Relaxed structures: P63/mmc Re(0001) on Pm-3m CoGa(110)

10 cells of Re(0001) on 6 of CoGa(110), with [1-100] along [1-11]; the film is strained by +3.1% and +1.0% in the plane and −1.2% along its normal. The learned potential PET-MAD placed the film on the substrate, for up to three pairs of terminations. DFT then relaxed up to 6 Å on each side of the interface, with the rest of the substrate held and the rest of the film rigid, and the same atoms of each slab alone.

The interface (Co36Ga36Re60), relaxed in r2SCAN+rVV10:
132
Lattice="2.8358 4.0104 0 -11.3431 8.0208 0 0 0 38.4" pbc="T T F"
Ga -4.256 4.011 7.572
Ga -1.42 4.011 7.572
Ga 1.416 4.011 7.572
Ga -9.927 8.021 7.572
Ga -7.092 8.021 7.572
Ga -4.256 8.021 7.572
Co -0.001 2.005 7.859
Co -5.672 6.016 7.859
Co -2.837 6.016 7.859
Co -0.001 6.016 7.859
Co -8.508 10.026 7.859
Co -5.672 10.026 7.859
Ga -1.419 2.003 9.747
Ga 1.417 2.003 9.747
Ga -7.09 6.014 9.747
Ga -4.254 6.014 9.747
Ga -1.419 6.014 9.747
Ga -7.09 10.024 9.747
Co -2.837 4.008 9.782
Co -0.001 4.008 9.782
Co 2.835 4.008 9.782
Co -8.508 8.018 9.782
Co -5.673 8.018 9.782
Co -2.837 8.018 9.782
Ga -4.254 4.01 11.739
Ga -1.418 4.01 11.739
Ga 1.418 4.01 11.739
Ga -9.926 8.021 11.739
Ga -7.09 8.021 11.739
Ga -4.254 8.021 11.739
Co -2.835 2.005 11.761
Co 0.001 2.005 11.761
Co -8.507 6.015 11.761
Co -5.671 6.015 11.761
Co -2.835 6.015 11.761
Co -8.507 10.025 11.761
Co -2.832 4.002 13.749
Co -8.518 8.024 13.749
Co -5.657 8.018 13.743
Ga -1.409 2 13.75
Ga 1.415 2.007 13.757
Co -5.675 4.015 13.751
Co -0.003 4.015 13.753
Ga -7.085 6.016 13.756
Ga -4.251 6.012 13.757
Ga -1.423 6.016 13.75
Ga -7.087 10.026 13.753
Co -8.5 12.024 13.755
Co -0.005 1.989 15.728
Co -8.501 6.014 15.737
Co -2.83 6.031 15.725
Co 0.001 6.007 15.73
Ga -7.084 8.021 15.702
Co -8.498 10.045 15.746
Ga -4.238 4.018 15.759
Ga -1.434 4.006 15.78
Ga 1.407 3.997 15.768
Co -5.669 5.997 15.753
Ga -9.9 8.041 15.812
Ga -4.256 8.001 15.796
Co -0.069 0.078 17.745
Co -0.035 3.848 17.732
Co -5.856 7.971 17.736
Ga -1.536 1.985 17.797
Co -5.538 3.96 17.774
Co -2.866 4.184 17.777
Ga -7.115 5.797 17.773
Ga -1.259 6.007 17.785
Ga -4.254 6.135 17.834
Co -8.284 8.002 17.78
Ga -9.855 9.959 17.819
Ga -7.106 10.203 17.768
Re -0.139 1.837 19.948
Re -4.47 7.894 19.936
Re 0.065 4.678 20.046
Re -9.39 8.219 19.994
Re -2.477 3.361 20.058
Re -4.787 4.956 20.065
Re -2.307 6.213 20.051
Re -6.991 6.737 20.083
Re -6.718 9.338 20.077
Re -8.976 11.08 20.075
Re -0.856 3.313 22.127
Re 1.696 4.532 22.125
Re -5.389 6.519 22.133
Re -2.874 7.707 22.147
Re -5.113 9.32 22.143
Re -9.943 9.731 22.138
Re -3.151 4.861 22.155
Re -0.629 6.104 22.151
Re -7.704 8.118 22.162
Re -7.381 10.914 22.161
Re -0.212 1.808 24.43
Re -2.468 3.424 24.416
Re 0.081 4.621 24.407
Re -4.746 5.029 24.413
Re -2.184 6.229 24.422
Re -7.011 6.628 24.409
Re -4.467 7.828 24.439
Re -9.284 8.236 24.421
Re -6.727 9.44 24.417
Re -9.001 11.039 24.402
Re -0.857 3.3 26.552
Re 1.695 4.503 26.552
Re -3.125 4.904 26.552
Re -0.573 6.107 26.552
Re -5.394 6.508 26.552
Re -2.842 7.712 26.552
Re -7.663 8.113 26.552
Re -5.11 9.316 26.552
Re -9.931 9.717 26.552
Re -7.379 10.92 26.552
Re -0.2 1.821 28.796
Re -2.469 3.425 28.796
Re 0.084 4.628 28.796
Re -4.737 5.029 28.796
Re -2.185 6.233 28.796
Re -7.006 6.634 28.796
Re -4.454 7.837 28.796
Re -9.274 8.238 28.796
Re -6.722 9.441 28.796
Re -8.991 11.045 28.796
Re -0.858 3.301 30.864
Re 1.694 4.505 30.864
Re -3.127 4.906 30.864
Re -0.575 6.109 30.864
Re -5.396 6.51 30.864
Re -2.843 7.713 30.864
Re -7.664 8.114 30.864
Re -5.112 9.317 30.864
Re -9.933 9.718 30.864
Re -7.381 10.921 30.864

The strained slab of P63/mmc Re(0001) alone (Re60), relaxed in r2SCAN+rVV10:
60
Lattice="2.8358 4.0104 0 -11.3431 8.0208 0 0 0 24" pbc="T T F"
Re -0.206 1.802 6.621
Re -2.475 3.407 6.621
Re 0.077 4.61 6.621
Re -4.743 5.011 6.621
Re -2.191 6.214 6.621
Re -7.012 6.615 6.621
Re -4.46 7.818 6.621
Re -9.281 8.219 6.621
Re -6.729 9.422 6.621
Re -8.997 11.026 6.621
Re -0.862 3.281 8.673
Re 1.691 4.484 8.673
Re -3.13 4.885 8.673
Re -0.578 6.088 8.673
Re -5.399 6.489 8.673
Re -2.847 7.692 8.673
Re -7.667 8.094 8.673
Re -5.115 9.297 8.673
Re -9.936 9.698 8.673
Re -7.384 10.901 8.673
Re -0.208 1.797 10.959
Re -2.476 3.401 10.959
Re 0.076 4.604 10.959
Re -4.745 5.005 10.959
Re -2.193 6.209 10.959
Re -7.013 6.61 10.959
Re -4.461 7.813 10.959
Re -9.282 8.214 10.959
Re -6.73 9.417 10.959
Re -8.998 11.021 10.959
Re -0.857 3.285 13.082
Re 1.695 4.488 13.082
Re -3.125 4.889 13.082
Re -0.573 6.092 13.082
Re -5.394 6.493 13.082
Re -2.842 7.697 13.082
Re -7.663 8.098 13.082
Re -5.11 9.301 13.082
Re -9.931 9.702 13.082
Re -7.379 10.905 13.082
Re -0.2 1.806 15.327
Re -2.469 3.41 15.327
Re 0.084 4.613 15.327
Re -4.737 5.014 15.327
Re -2.185 6.218 15.327
Re -7.006 6.619 15.327
Re -4.454 7.822 15.327
Re -9.275 8.223 15.327
Re -6.722 9.426 15.327
Re -8.991 11.03 15.327
Re -0.858 3.286 17.395
Re 1.694 4.49 17.395
Re -3.127 4.891 17.395
Re -0.575 6.094 17.395
Re -5.396 6.495 17.395
Re -2.844 7.698 17.395
Re -7.664 8.099 17.395
Re -5.112 9.302 17.395
Re -9.933 9.703 17.395
Re -7.381 10.906 17.395
